Relaxed surfaces of TaTl3Te4 (I-43m)

Miller indices refer to the conventional cell with roughly a = 8.1 Å. A slab's termination, or an adsorbate's site, needn't be the most stable one. Unless it was free, the lattice is the bulk crystal's, which may come from another functional.

A (510) slab (7 Ta, 28 Te and 21 Tl atoms), relaxed in r2SCAN+rVV10 with the first 22 atoms held:
56
Lattice="8.2866 0 0 -4.1433 21.1267 0 0 0 28.1952" pbc="T T F"
Te 1.506 12.854 12.029
Te 2.637 8.569 12.325
Tl 0 1.625 12.472
Ta 4.143 1.625 12.472
Te -1.506 15.808 12.62
Te 5.649 11.523 12.916
Tl 0 5.688 13.285
Tl 4.143 5.688 13.285
Te 1.506 20.98 13.654
Te 2.637 16.695 13.951
Tl 0 9.751 14.098
Ta 4.143 9.751 14.098
Te 2.637 2.807 14.245
Te -2.637 19.649 14.541
Tl 0 13.814 14.91
Tl 4.143 13.814 14.91
Te 5.649 7.979 15.279
Te 6.781 3.694 15.576
Tl 0 17.876 15.723
Ta 4.143 17.876 15.723
Te 2.637 10.932 15.87
Te 1.506 6.648 16.166
Te 6.437 5.435 7.572
Te 1.415 8.211 8.021
Tl 3.747 2.912 8.769
Te -1.518 13.331 9.139
Ta -0.133 6.473 9.175
Tl 3.977 6.631 9.443
Te 1.548 16.354 9.673
Tl 0.134 10.456 10.085
Tl 4.409 10.3 10.204
Te 1.394 4.698 10.405
Te 2.678 0.391 10.713
Ta -0.007 14.607 10.801
Tl 4.131 14.532 10.915
Te -1.516 7.747 11.032
Te 5.653 3.401 11.314
Tl 0.151 18.509 11.728
Tl 4.43 18.338 11.858
Tl 4.419 1.139 16.34
Tl 0.109 0.919 16.442
Te -2.637 16.073 16.863
Te -1.496 11.751 17.239
Tl 4.155 4.979 17.275
Ta 0.013 4.868 17.39
Te 2.668 19.139 17.421
Te 1.403 14.805 17.823
Tl 4.375 9.226 17.992
Tl 0.092 8.924 18.102
Te 1.573 3.11 18.482
Tl 4.197 13.215 18.828
Ta 0.021 12.934 19.04
Te 6.793 6.113 19.083
Tl -0.583 16.708 19.445
Te 1.655 11.211 20.051
Te -1.536 14.031 20.809

A (510) slab (11 Ta, 44 Te and 33 Tl atoms), relaxed in r2SCAN+rVV10 with the first 22 atoms held:
88
Lattice="8.2866 0 0 -4.1433 21.1267 0 0 0 34.6957" pbc="T T F"
Te 5.649 7.979 15.279
Te 6.781 3.694 15.576
Tl 0 17.876 15.723
Ta 4.143 17.876 15.723
Te 2.637 10.932 15.87
Te 1.506 6.648 16.166
Tl 0 0.813 16.535
Tl 4.143 0.813 16.535
Te -2.637 16.104 16.904
Te -1.506 11.82 17.201
Ta 0 4.875 17.348
Tl 4.143 4.875 17.348
Te 2.637 19.058 17.495
Te 1.506 14.773 17.792
Tl 0 8.938 18.16
Tl 4.143 8.938 18.16
Te 1.506 3.103 18.529
Te -1.506 19.945 18.826
Ta 0 13.001 18.973
Tl 4.143 13.001 18.973
Te 6.781 6.057 19.12
Te 5.649 1.772 19.417
Te 6.345 5.425 7.557
Te 1.344 8.186 7.99
Tl 3.685 2.901 8.776
Ta -0.219 6.466 9.148
Te -1.527 13.303 9.108
Tl 3.898 6.633 9.449
Te 1.575 16.308 9.624
Tl 0.104 10.439 10.061
Tl 4.28 10.364 10.257
Te 1.309 4.699 10.399
Te 2.689 0.313 10.686
Ta -0.003 14.586 10.753
Tl 4.133 14.509 10.898
Te 6.689 7.779 10.98
Te 5.575 3.396 11.309
Tl 0.221 18.514 11.675
Tl 4.323 18.457 11.872
Te 1.487 12.83 12.014
Tl 0.112 1.769 12.317
Te 2.571 8.546 12.377
Ta 4.158 1.539 12.459
Te -1.516 15.851 12.51
Te 5.629 11.537 12.955
Tl -0.08 5.803 13.219
Tl 4.067 5.614 13.308
Te 1.606 20.965 13.628
Te 2.638 16.657 13.966
Ta 4.126 9.734 14.106
Tl -0.024 9.793 14.108
Te 2.634 2.723 14.228
Te -2.619 19.646 14.555
Tl 4.125 13.786 14.936
Tl -0.042 13.862 14.858
Tl 4.08 17.001 19.84
Tl -0.017 17.083 19.786
Te 1.513 11.22 20.134
Te 2.659 6.99 20.47
Ta 4.141 0.007 20.59
Tl 4.14 21.103 20.611
Te -1.518 14.212 20.72
Te 5.676 9.921 21.124
Tl -0.161 3.938 21.444
Tl 4.133 4.154 21.357
Te 1.499 19.341 21.757
Tl 0.041 8.035 22.159
Te 2.603 15.007 22.176
Te 2.628 1.238 22.322
Ta 4.121 8.17 22.299
Te -2.64 18.001 22.672
Tl 0.084 12.34 22.824
Tl 4.212 12.239 23.03
Te 5.603 6.325 23.401
Te 6.729 1.93 23.814
Tl 0.023 16.35 23.828
Ta 4.16 16.227 23.921
Te 2.571 9.401 23.964
Te 1.36 4.993 24.264
Tl 0.105 20.557 24.467
Tl 4.234 20.28 24.623
Te -2.556 14.477 25.009
Tl 4.184 3.487 25.355
Ta 0.002 3.15 25.553
Te 2.666 17.486 25.615
Tl -0.545 6.946 25.915
Te 1.657 1.441 26.559
Te 6.771 4.288 27.326

A (310) slab (4 Ta, 16 Te and 12 Tl atoms), relaxed in r2SCAN+rVV10 with the first 12 atoms held:
32
Lattice="8.2866 0 0 -4.1433 13.1022 0 0 0 26.5715" pbc="T T F"
Te -1.506 6.193 11.26
Tl 0 0 11.976
Ta 4.143 0 11.976
Te 2.637 6.909 12.691
Te 1.506 11.197 12.928
Tl 0 3.931 13.286
Tl 4.143 3.931 13.286
Te -2.637 9.766 13.643
Te 2.637 0.953 13.881
Tl 0 7.861 14.596
Ta 4.143 7.861 14.596
Te 6.781 1.668 15.311
Te 6.442 4.352 7.536
Te 1.429 7.047 8.315
Tl 3.741 1.666 8.447
Ta -0.126 5.178 9.249
Tl 3.97 5.287 9.557
Te -1.467 12.078 10.088
Te 1.391 3.27 10.262
Tl 0.203 8.905 10.675
Tl 4.468 8.794 10.815
Te 5.641 1.912 11.038
Te 5.645 5.933 15.513
Tl 4.237 11.884 15.799
Tl 0.289 12.158 15.757
Te 1.381 4.581 16.333
Te 2.67 8.905 16.441
Tl 4.161 2.867 17.09
Ta -0.006 2.571 17.284
Te 1.622 0.72 18.062
Tl -0.625 6.261 18.166
Te 6.711 3.423 19.172

A (211) slab (4 Ta, 16 Te and 12 Tl atoms), relaxed in r2SCAN+rVV10 with the first 11 atoms held:
32
Lattice="7.1764 0 0 0 11.719 0 0 0 29.1999" pbc="T T F"
Tl 0 0 12.524
Ta 0 5.859 12.524
Te 2.609 5.859 12.524
Tl 4.784 2.93 14.216
Tl 4.784 8.789 14.216
Te 1.523 2.13 14.678
Te 1.523 9.589 14.678
Te 6.307 5.859 14.984
Ta 2.392 0 15.907
Te 5.001 0 15.907
Tl 2.392 5.859 15.907
Te 3.966 9.676 7.884
Te 3.941 2.283 8.028
Tl 7.048 8.899 8.063
Ta 4.835 0.114 9.086
Te 0.274 0.081 9.18
Tl 4.478 5.704 9.645
Tl 2.375 2.676 10.791
Tl 2.54 8.986 10.789
Te 6.308 3.717 11.333
Te 6.279 7.978 11.277
Te 3.986 0.018 11.584
Tl 7.078 2.972 17.516
Tl 0.134 8.573 17.57
Te 4.013 8.013 18.035
Te 3.861 3.736 18.14
Te 1.444 11.686 18.339
Tl 4.561 11.193 19.048
Te 0.22 5.783 19.287
Ta 4.787 5.876 19.368
Tl 2.14 3.531 20.833
Te 3.945 5.881 21.788
